Relaxed crystal structures

CoCl2 (R-3m), relaxed in PBE:
{"group": "R-3m", "cell": {"a": 3.551, "c": 20.013}, "sites": [["Co", "3a", 0, 0, 0], ["Cl", "6c", 0, 0, 0.2672]]}

CoCl2 (Pa-3), relaxed in PBE:
{"group": "Pa-3", "cell": {"a": 6.051}, "sites": [["Co", "4a", 0, 0, 0], ["Cl", "8c", 0.3466, 0.3466, 0.3466]]}

CoCl2 (Pbca), relaxed in PBE:
{"group": "Pbca", "cell": {"a": 3.6, "b": 5.892, "c": 13.079}, "sites": [["Co", "4a", 0, 0, 0], ["Cl", "8c", 0.4271, 0.3166, 0.4045]]}

CoCl2 (Pbcn), relaxed in PBE:
{"group": "Pbcn", "cell": {"a": 5.523, "b": 6.938, "c": 6.14}, "sites": [["Co", "4c", 0, 0.1321, 0.25], ["Cl", "8d", 0.2618, 0.3789, 0.4201]]}

CoCl2 (Cmce), relaxed in PBE:
{"group": "Cmce", "cell": {"a": 3.551, "b": 6.15, "c": 13.436}, "sites": [["Co", "4a", 0, 0, 0], ["Cl", "8f", 0, 0.1666, 0.4014]]}

CoCl2 (P42/mnm), relaxed in PBE:
{"group": "P4_2/mnm", "cell": {"a": 5.72, "c": 3.662}, "sites": [["Co", "2a", 0, 0, 0], ["Cl", "4f", 0.3046, 0.3046, 0]]}

MgCl2 (Pnnm), no spin, relaxed in PBE:
{"group": "Pnnm", "cell": {"a": 5.944, "b": 6.088, "c": 3.735}, "sites": [["Mg", "2a", 0, 0, 0], ["Cl", "4g", 0.2902, 0.3184, 0]]}

CoCl2 (P21/c), relaxed in PBE:
{"group": "P2_1/c", "cell": {"a": 6.026, "b": 6.056, "c": 6.108, "beta": 91.43}, "sites": [["Co", "2a", 0, 0, 0], ["Co", "2d", 0.5, 0, 0.5], ["Cl", "4e", 0.3463, 0.343, 0.3428], ["Cl", "4e", 0.1553, 0.6578, 0.8527]]}
